Relaxed structures: Pnma Ni3B(010) on R-3m Ba3Nb2O8(0001)

4 cells of Ni3B(010) on 3 of Ba3Nb2O8(0001), with [10-2] along [10-10]; the film is strained by +4.1% and +1.2% in the plane and −2.2% along its normal. The learned potential PET-MAD placed the film on the substrate, for up to three pairs of terminations. DFT then relaxed up to 6 Å on each side of the interface, with the rest of the substrate held and the rest of the film rigid, and the same atoms of each slab alone.

The interface (32 B, 27 Ba, 18 Nb, 96 Ni and 72 O atoms), relaxed in r2SCAN+rVV10:
245
Lattice="0 10.4028 0 -9.0091 -5.2014 0 0 0 48" pbc="T T F"
Ba -6.009 -0.001 7.313
Ba -0.003 -0.001 7.313
Ba -3.006 5.2 7.313
O -7.261 -2.261 7.915
O -3.414 0.047 7.891
O -7.341 2.223 7.905
O -1.335 2.223 7.905
O -4.258 2.94 7.915
O -6.417 5.249 7.891
O -0.411 5.249 7.891
O -4.338 7.424 7.905
O -1.255 8.142 7.915
Nb -3.003 1.732 8.525
Nb -6.006 6.933 8.525
Nb 0 6.933 8.525
O -5.997 -0.011 9.747
O -9.001 5.19 9.747
O -2.994 5.19 9.747
Ba -3.01 -1.724 9.963
Ba -6.013 3.478 9.963
Ba -0.007 3.478 9.963
O -9.002 1.703 10.371
O -2.996 1.703 10.371
O -5.999 6.904 10.371
Nb -6.006 0 11.594
Nb 0 0 11.594
Nb -3.003 5.202 11.594
O -7.514 -0.871 12.208
O -4.498 -0.871 12.208
O -1.508 -0.871 12.208
O -6.006 1.741 12.208
O 0 1.741 12.208
O -7.501 4.331 12.208
O -4.511 4.331 12.208
O -1.495 4.331 12.208
O -3.003 6.943 12.208
Ba -6.006 -3.468 12.905
Ba -3.003 1.734 12.905
Ba 0 6.935 12.905
Ba -3.003 -1.734 14.299
Ba -6.006 3.468 14.299
Ba 0 3.468 14.299
O -7.501 -4.331 14.996
O -6.006 -1.741 14.996
O -7.514 0.871 14.996
O -4.498 0.871 14.996
O -1.508 0.871 14.996
O -3.003 3.46 14.996
O -4.511 6.072 14.996
O -1.495 6.072 14.996
O 0 8.662 14.996
Nb -6.006 0 15.621
Nb 0 0 15.621
Nb -3.003 5.201 15.621
O -3.003 -1.734 16.86
O -6.006 3.468 16.86
O 0 3.468 16.86
Ba -6.006 -3.468 17.16
Ba -3.003 1.734 17.16
Ba 0 6.935 17.16
O -6.006 0 17.46
O 0 0 17.46
O -3.003 5.201 17.46
Nb -3.003 -1.734 18.7
Nb -6.006 3.468 18.7
Nb 0 3.468 18.7
O -7.501 -2.604 19.325
O -4.511 -2.604 19.325
O -3.003 0.007 19.325
O -7.514 2.597 19.325
O -4.498 2.597 19.325
O -1.508 2.597 19.325
O -6.006 5.209 19.325
O 0 5.209 19.325
O -1.495 7.798 19.325
Ba -6.006 0 20.021
Ba 0 0 20.021
Ba -3.003 5.201 20.021
Ba -6.006 -3.468 21.416
Ba -3.003 1.734 21.416
Ba 0 6.935 21.416
O -7.501 -0.863 22.112
O -4.511 -0.863 22.112
O -1.495 -0.863 22.112
O -6.006 1.726 22.112
O 0 1.726 22.112
O -7.514 4.338 22.112
O -4.498 4.338 22.112
O -1.508 4.338 22.112
O -3.003 6.928 22.112
Nb -8.994 -1.727 22.739
Nb -3.017 -1.736 22.72
Nb -6.017 3.464 22.73
O -6.129 -2.775 23.825
O -8.305 1.246 24.015
Ba -5.847 0.081 24.3
Ba -3.042 4.641 24.437
O -3.021 -1.41 24.533
Ba -0.601 0.31 24.479
O -0.282 3.334 24.565
O -5.759 3.393 24.55
O -3.082 1.725 24.795
Nb -6.109 -3.291 25.586
Nb -8.946 1.655 25.699
O -1.617 6.168 25.93
O -0.037 8.668 25.95
O -4.684 6.017 25.997
O -7.681 -4.13 26.104
O -5.951 -1.705 26.503
Nb -3.193 1.758 26.65
Ba -6.493 3.893 26.907
Ba -3.023 8.145 26.873
Ba -8.855 -1.714 27.044
O -7.87 0.981 27.073
O -4.962 1.444 27.125
O -2.76 3.526 27.095
O -1.912 0.508 27.226
Ni -7.794 1.173 29.048
Ni -3.129 3.88 29.032
Ni -1.272 0.11 29.104
Ni -5.031 1.607 29.075
Ni -5.725 -2.479 29.387
B -2.168 5.563 29.527
Ni -7.41 5.681 29.451
B -5.511 5.961 29.487
B -0.926 8.608 29.545
B -4.437 -1.028 29.587
B -0.02 1.534 29.579
B -3.182 1.978 29.603
B -6.615 2.678 29.574
Ni -0.569 4.401 29.62
Ni -2.847 8.201 29.626
B -7.587 -0.675 29.658
Ni -8.193 3.557 30.338
Ni -5.575 4.171 30.325
Ni -3.822 6.15 30.356
Ni -0.973 6.805 30.398
Ni -7.899 -2.393 30.493
Ni -5.946 -0.224 30.483
Ni -3.341 0.255 30.5
Ni -1.523 2.33 30.499
Ni -3.865 2.658 31.307
Ni -8.833 -4.514 31.373
Ni -4.351 -1.88 31.419
Ni -8.252 0.106 31.377
Ni -6.46 2.015 31.355
Ni -2.127 4.683 31.364
Ni -6.091 6.508 31.376
Ni -1.498 9.195 31.364
B -7.716 -3.263 32.545
Ni -6.521 -1.64 32.525
Ni -4.743 0.595 32.542
Ni -2.006 0.971 32.544
Ni -8.726 2.269 32.508
B -2.285 2.99 32.547
Ni -0.289 3.258 32.508
Ni -7.012 4.477 32.468
Ni -4.278 4.87 32.498
B -0.913 5.832 32.537
Ni -2.514 7.105 32.454
B -3.154 -0.694 32.552
B -6.729 0.375 32.608
B -5.426 3.236 32.551
B -8.991 4.259 32.61
B -4.518 6.866 32.59
Ni -3.868 2.626 33.736
Ni -2.039 4.65 33.749
Ni -8.784 -4.459 33.763
Ni -4.276 -1.863 33.775
Ni -8.377 0.024 33.757
Ni -6.534 2.047 33.757
Ni -6.138 6.51 33.758
Ni -1.62 9.11 33.755
Ni -7.881 -2.302 34.522
Ni -6.052 -0.266 34.522
Ni -3.376 0.299 34.522
Ni -1.547 2.334 34.522
Ni -8.304 3.635 34.522
Ni -5.628 4.2 34.522
Ni -3.8 6.235 34.522
Ni -1.124 6.801 34.522
B -9 -3.488 35.73
Ni -5.67 -2.518 35.731
B -4.495 -0.887 35.73
B -7.633 -0.644 35.731
Ni -1.165 0.083 35.731
Ni -7.922 1.383 35.731
Ni -5.129 1.746 35.73
B -3.128 1.957 35.731
B -6.748 3.014 35.73
Ni -3.417 3.984 35.731
Ni -0.624 4.346 35.73
Ni -7.381 5.647 35.73
B -2.243 5.614 35.73
B -5.38 5.858 35.731
Ni -2.876 8.248 35.73
B -0.876 8.459 35.731
Ni -7.873 -2.308 36.93
Ni -6.05 -0.264 36.931
Ni -3.369 0.293 36.93
Ni -1.546 2.336 36.931
Ni -8.303 3.637 36.931
Ni -5.621 4.194 36.93
Ni -3.798 6.237 36.931
Ni -1.117 6.795 36.93
Ni -8.801 -4.451 37.703
Ni -4.296 -1.851 37.703
Ni -8.37 0.005 37.702
Ni -6.549 2.05 37.703
Ni -3.865 2.605 37.702
Ni -2.044 4.651 37.703
Ni -6.118 6.506 37.702
Ni -1.613 9.107 37.702
B -7.688 -3.29 38.928
Ni -6.474 -1.673 38.874
B -3.184 -0.689 38.928
B -6.806 0.387 38.927
Ni -4.801 0.632 38.873
Ni -1.97 0.928 38.874
Ni -8.727 2.228 38.874
B -2.302 2.988 38.927
B -5.436 3.212 38.928
Ni -0.296 3.232 38.873
Ni -7.053 4.533 38.873
Ni -4.222 4.829 38.874
B -0.931 5.813 38.928
B -4.554 6.889 38.927
Ni -2.548 7.133 38.873
B -0.05 9.49 38.927
Ni -8.788 -4.483 40.149
Ni -4.284 -1.882 40.149
Ni -8.388 0.032 40.148
Ni -6.536 2.019 40.149
Ni -3.884 2.633 40.148
Ni -2.031 4.62 40.149
Ni -6.136 6.534 40.148
Ni -1.631 9.135 40.148
Ni -7.896 -2.28 40.699
Ni -6.035 -0.295 40.7
Ni -3.392 0.321 40.699
Ni -1.53 2.305 40.7
Ni -8.287 3.606 40.7
Ni -5.644 4.222 40.699
Ni -3.782 6.207 40.7
Ni -1.139 6.823 40.699

The strained slab of Pnma Ni3B(010) alone (32 B and 96 Ni atoms), relaxed in r2SCAN+rVV10:
128
Lattice="0 10.4028 0 -9.0091 -5.2014 0 0 0 25.6" pbc="T T F"
Ni -5.663 -2.513 7.161
Ni -1.159 0.088 7.161
Ni -7.916 1.389 7.162
Ni -5.139 1.781 7.16
Ni -3.411 3.989 7.161
Ni -0.635 4.381 7.159
Ni -7.391 5.679 7.16
Ni -2.887 8.281 7.159
B -8.972 -3.568 7.255
B -4.467 -0.967 7.255
B -7.708 -0.559 7.257
B -3.203 2.041 7.257
B -6.72 2.937 7.255
B -2.215 5.536 7.255
B -5.455 5.942 7.257
B -0.951 8.543 7.257
Ni -7.85 -2.292 8.153
Ni -6.038 -0.227 8.153
Ni -3.346 0.309 8.155
Ni -1.533 2.374 8.153
Ni -8.292 3.674 8.155
Ni -5.597 4.21 8.156
Ni -3.786 6.275 8.154
Ni -1.093 6.81 8.155
Ni -8.796 -4.424 9.119
Ni -4.292 -1.824 9.119
Ni -8.36 0.02 9.119
Ni -6.544 2.078 9.119
Ni -3.855 2.621 9.119
Ni -2.039 4.678 9.119
Ni -6.107 6.523 9.119
Ni -1.604 9.122 9.12
Ni -6.505 -1.619 10.244
Ni -4.784 0.597 10.242
Ni -2 0.981 10.244
Ni -8.756 2.281 10.245
Ni -0.279 3.197 10.242
Ni -7.036 4.498 10.243
Ni -4.252 4.882 10.245
Ni -2.531 7.098 10.243
B -7.683 -3.248 10.311
B -3.179 -0.647 10.311
B -6.783 0.394 10.31
B -2.277 2.994 10.311
B -5.431 3.254 10.31
B -0.926 5.855 10.31
B -4.53 6.895 10.31
B -0.025 9.495 10.31
Ni -8.797 -4.451 11.505
Ni -4.292 -1.85 11.505
Ni -8.381 0.024 11.504
Ni -6.544 2.051 11.505
Ni -3.876 2.625 11.504
Ni -2.04 4.652 11.505
Ni -6.128 6.526 11.505
Ni -1.623 9.127 11.504
Ni -7.885 -2.293 12.264
Ni -6.056 -0.258 12.264
Ni -3.381 0.307 12.264
Ni -1.552 2.343 12.264
Ni -8.309 3.643 12.264
Ni -5.633 4.208 12.264
Ni -3.804 6.244 12.264
Ni -1.128 6.809 12.264
B -9.005 -3.479 13.472
Ni -5.674 -2.509 13.473
B -4.5 -0.879 13.472
B -7.637 -0.635 13.473
Ni -1.17 0.091 13.473
Ni -7.927 1.392 13.473
Ni -5.133 1.754 13.472
B -3.133 1.965 13.473
B -6.752 3.022 13.472
Ni -3.422 3.992 13.473
Ni -0.629 4.355 13.472
B -2.248 5.623 13.472
Ni -7.386 5.655 13.472
B -5.385 5.866 13.473
Ni -2.881 8.256 13.472
B -0.88 8.467 13.473
Ni -7.878 -2.299 14.672
Ni -6.055 -0.256 14.673
Ni -3.373 0.302 14.672
Ni -1.55 2.345 14.673
Ni -8.307 3.645 14.673
Ni -5.626 4.203 14.672
Ni -3.803 6.246 14.673
Ni -1.121 6.803 14.672
Ni -8.806 -4.443 15.445
Ni -4.301 -1.842 15.445
Ni -8.374 0.013 15.444
Ni -6.553 2.059 15.445
Ni -3.87 2.614 15.444
Ni -2.049 4.66 15.445
Ni -6.122 6.515 15.444
Ni -1.618 9.115 15.444
Ni -6.479 -1.664 16.616
Ni -4.805 0.64 16.615
Ni -1.974 0.937 16.616
Ni -8.731 2.237 16.616
Ni -0.301 3.241 16.615
Ni -7.057 4.541 16.615
Ni -4.227 4.838 16.616
Ni -2.553 7.142 16.615
B -7.693 -3.281 16.671
B -3.188 -0.68 16.671
B -6.811 0.396 16.669
B -2.307 2.996 16.669
B -5.441 3.221 16.671
B -0.936 5.821 16.671
B -4.559 6.897 16.669
B -0.054 9.498 16.669
Ni -8.793 -4.474 17.891
Ni -4.288 -1.873 17.891
Ni -8.393 0.041 17.89
Ni -6.54 2.028 17.891
Ni -3.888 2.641 17.89
Ni -2.036 4.628 17.891
Ni -6.14 6.542 17.89
Ni -1.636 9.143 17.89
Ni -7.901 -2.271 18.441
Ni -6.039 -0.287 18.442
Ni -3.396 0.33 18.441
Ni -1.534 2.314 18.442
Ni -8.291 3.614 18.442
Ni -5.648 4.231 18.441
Ni -3.787 6.215 18.442
Ni -1.144 6.831 18.441
